Relaxed structures: P4/mmm TiAl(101) on Pnma SnSe(100)

8 cells of TiAl(101) on 6 of SnSe(100), with [10-1] along [012]; the film is strained by +2.2% and +0.4% in the plane and −0.3% along its normal. The learned potential PET-MAD placed the film on the substrate, for up to three pairs of terminations. DFT then relaxed up to 6 Å on each side of the interface, with the rest of the substrate held and the rest of the film rigid, and the same atoms of each slab alone.

The strained slab of P4/mmm TiAl(101) alone (40 Al and 40 Ti atoms), relaxed in r2SCAN+rVV10:
80
Lattice="4.1122 9.2161 0 -12.3366 0 0 0 0 22.4" pbc="T T F"
Al -1.437 1.02 6.553
Al -4.007 2.172 6.553
Al -6.577 3.324 6.553
Al -9.148 4.476 6.553
Al 0.619 5.628 6.553
Al -1.951 6.78 6.553
Al -4.521 7.932 6.553
Al -7.091 9.085 6.553
Ti -6.314 0.462 6.667
Ti -8.884 1.614 6.667
Ti 0.882 2.766 6.667
Ti -1.688 3.918 6.667
Ti -4.258 5.07 6.667
Ti -6.829 6.222 6.667
Ti 2.939 7.374 6.667
Ti 0.368 8.526 6.667
Ti -9.528 0.157 8.905
Al -4.642 0.739 8.89
Ti 0.238 1.309 8.905
Al -7.212 1.891 8.89
Ti -2.332 2.461 8.905
Al -9.782 3.043 8.89
Ti -4.902 3.613 8.905
Al -0.015 4.195 8.891
Ti -7.472 4.765 8.905
Al -2.585 5.347 8.89
Ti 2.294 5.917 8.905
Al -5.156 6.499 8.89
Ti -0.276 7.069 8.905
Al -7.726 7.651 8.89
Ti -2.846 8.221 8.905
Al 2.041 8.803 8.89
Al -7.862 0.434 11.197
Ti -2.979 1.01 11.197
Al -10.432 1.586 11.197
Ti -5.549 2.162 11.197
Al -0.665 2.738 11.197
Ti -8.119 3.314 11.197
Al -3.236 3.89 11.197
Ti 1.648 4.466 11.197
Al -5.806 5.042 11.197
Ti -0.922 5.618 11.197
Al -8.376 6.194 11.197
Ti -3.493 6.77 11.197
Al 1.391 7.346 11.197
Ti -6.063 7.922 11.197
Al -1.179 8.498 11.197
Ti 3.704 9.075 11.197
Al -11.085 0.117 13.499
Ti -6.202 0.691 13.475
Al -1.319 1.269 13.499
Ti -8.772 1.843 13.475
Al -3.889 2.421 13.499
Ti 0.995 2.995 13.475
Al -6.459 3.573 13.499
Ti -1.576 4.147 13.475
Al -9.029 4.725 13.499
Ti -4.146 5.299 13.475
Al 0.737 5.877 13.499
Ti -6.716 6.451 13.475
Al -1.833 7.029 13.499
Ti 3.051 7.603 13.475
Al -4.403 8.181 13.499
Ti 0.48 8.755 13.475
Ti -9.425 0.373 15.738
Ti 0.342 1.525 15.738
Ti -2.228 2.677 15.738
Ti -4.798 3.829 15.738
Ti -7.369 4.981 15.738
Ti 2.398 6.133 15.738
Ti -0.172 7.285 15.738
Ti -2.742 8.437 15.738
Al -4.535 0.967 15.855
Al -7.105 2.119 15.855
Al -9.675 3.271 15.855
Al 0.091 4.423 15.855
Al -2.479 5.575 15.855
Al -5.049 6.727 15.855
Al -7.619 7.879 15.855
Al 2.148 9.031 15.855
